Relaxed structures: Pmc21 ScAlN2(010) [wurtzite (10-10)] on I4/mmm BaO2(001)

5 cells of ScAlN2(010) on 6 of BaO2(001), with [201] along [120]; the film is strained by +3.1% and +2.1% in the plane and −2.5% along its normal. The learned potential PET-MAD placed the film on the substrate, for up to three pairs of terminations. DFT then relaxed up to 6 Å on each side of the interface, with the rest of the substrate held and the rest of the film rigid, and the same atoms of each slab alone.

The strained slab of Pmc21 ScAlN2(010) [wurtzite (10-10)] alone (40 Al, 80 N and 40 Sc atoms), relaxed in r2SCAN+rVV10:
160
Lattice="3.7904 7.5807 0 -7.5807 7.5807 0 0 0 34.56" pbc="T T F"
Sc -2.234 2.484 6.872
Sc 0.798 4.001 6.871
N -3.603 5.223 6.917
N -0.571 6.74 6.917
Sc -4.507 7.031 6.872
N 2.461 8.257 6.917
Sc -1.475 8.548 6.871
N -5.878 9.773 6.917
N -2.846 11.289 6.917
Sc -3.75 13.097 6.871
Al 0.411 0.985 7.685
Al -1.863 5.533 7.686
Al 1.169 7.05 7.685
Al -4.138 10.082 7.685
Al -1.105 11.598 7.685
N -1 3.806 7.806
N 2.033 5.323 7.806
N -6.306 6.839 7.805
N -3.274 8.354 7.805
N -0.242 9.87 7.806
N 0.14 1.528 9.489
N -2.135 6.077 9.489
N 0.898 7.593 9.489
N -4.409 10.625 9.489
N -1.377 12.141 9.488
Al -0.7 3.207 9.59
Al 2.332 4.723 9.589
Al -6.007 6.24 9.589
Al -2.974 7.756 9.589
Al 0.058 9.272 9.59
N -2.422 2.862 10.448
N 0.61 4.378 10.448
N -4.697 7.41 10.448
N -1.665 8.926 10.448
N -3.938 13.474 10.448
Sc -3.391 4.8 10.488
Sc -0.359 6.315 10.488
Sc 2.673 7.832 10.488
Sc -5.665 9.348 10.488
Sc -2.633 10.864 10.488
Sc -2.254 2.523 12.543
Sc 0.778 4.04 12.543
Sc -4.529 7.072 12.543
Sc -1.496 8.588 12.543
Sc -3.77 13.136 12.543
N -3.556 5.13 12.581
N -0.523 6.646 12.581
N 2.509 8.163 12.581
N -5.83 9.679 12.581
N -2.798 11.195 12.581
Al 0.433 0.936 13.462
Al -1.841 5.484 13.462
Al 1.191 7 13.462
Al -4.115 10.033 13.462
Al -1.083 11.549 13.462
N -0.998 3.801 13.575
N 2.035 5.317 13.575
N -6.304 6.833 13.575
N -3.272 8.349 13.575
N -0.239 9.865 13.575
N 0.139 1.527 15.217
N -2.135 6.076 15.217
N 0.897 7.592 15.217
N -4.409 10.624 15.217
N -1.377 12.14 15.217
Al -0.704 3.211 15.33
Al 2.329 4.727 15.33
Al -6.01 6.243 15.33
Al -2.978 7.759 15.33
Al 0.054 9.275 15.33
N -2.419 2.858 16.212
N 0.614 4.374 16.212
Sc -3.391 4.798 16.249
Sc -0.359 6.314 16.249
N -4.693 7.406 16.212
Sc 2.673 7.83 16.249
N -1.661 8.922 16.212
Sc -5.666 9.346 16.249
Sc -2.633 10.863 16.249
N -3.935 13.471 16.212
Sc -2.254 2.523 18.312
Sc 0.778 4.04 18.312
N -3.556 5.13 18.349
N -0.523 6.646 18.349
Sc -4.529 7.072 18.312
N 2.509 8.163 18.349
Sc -1.496 8.588 18.312
N -5.83 9.679 18.349
N -2.798 11.195 18.349
Sc -3.77 13.136 18.312
Al 0.433 0.936 19.231
Al -1.841 5.484 19.231
Al 1.191 7 19.231
Al -4.115 10.033 19.231
Al -1.083 11.549 19.231
N -0.998 3.801 19.343
N 2.035 5.317 19.343
N -6.304 6.833 19.343
N -3.272 8.349 19.343
N -0.239 9.865 19.343
N 0.139 1.527 20.986
N -2.135 6.076 20.986
N 0.897 7.592 20.986
N -4.409 10.624 20.986
N -1.377 12.14 20.986
Al -0.704 3.211 21.099
Al 2.329 4.727 21.099
Al -6.01 6.243 21.099
Al -2.978 7.759 21.099
Al 0.054 9.275 21.099
N -2.419 2.858 21.98
N 0.614 4.374 21.98
Sc -3.391 4.798 22.018
Sc -0.359 6.314 22.018
N -4.693 7.406 21.98
Sc 2.673 7.83 22.018
N -1.661 8.922 21.98
Sc -5.666 9.346 22.018
Sc -2.633 10.863 22.018
N -3.935 13.471 21.98
Sc -2.253 2.528 24.075
Sc 0.779 4.044 24.075
N -3.558 5.136 24.115
N -0.526 6.652 24.115
Sc -4.528 7.077 24.075
N 2.506 8.168 24.115
Sc -1.495 8.593 24.075
N -5.833 9.684 24.115
N -2.8 11.2 24.115
Sc -3.77 13.141 24.075
Al 0.432 0.943 24.964
Al -1.842 5.492 24.964
Al 1.19 7.008 24.964
Al -4.116 10.04 24.964
Al -1.084 11.556 24.964
N -1.003 3.815 25.072
N 2.03 5.332 25.072
N -6.309 6.848 25.072
N -3.277 8.364 25.072
N -0.245 9.88 25.072
N 0.131 1.545 26.742
N -2.143 6.093 26.742
N 0.889 7.609 26.742
N -4.418 10.642 26.742
N -1.385 12.158 26.742
Al -0.73 3.267 26.873
Al 2.303 4.783 26.873
Al -6.036 6.299 26.873
Al -3.004 7.815 26.873
Al 0.028 9.331 26.873
N -2.466 2.948 27.642
N 0.566 4.464 27.642
N -4.741 7.497 27.642
N -1.708 9.013 27.642
N -3.983 13.561 27.642
Sc -3.369 4.754 27.657
Sc -0.337 6.27 27.657
Sc 2.695 7.787 27.657
Sc -5.644 9.303 27.657
Sc -2.611 10.819 27.657
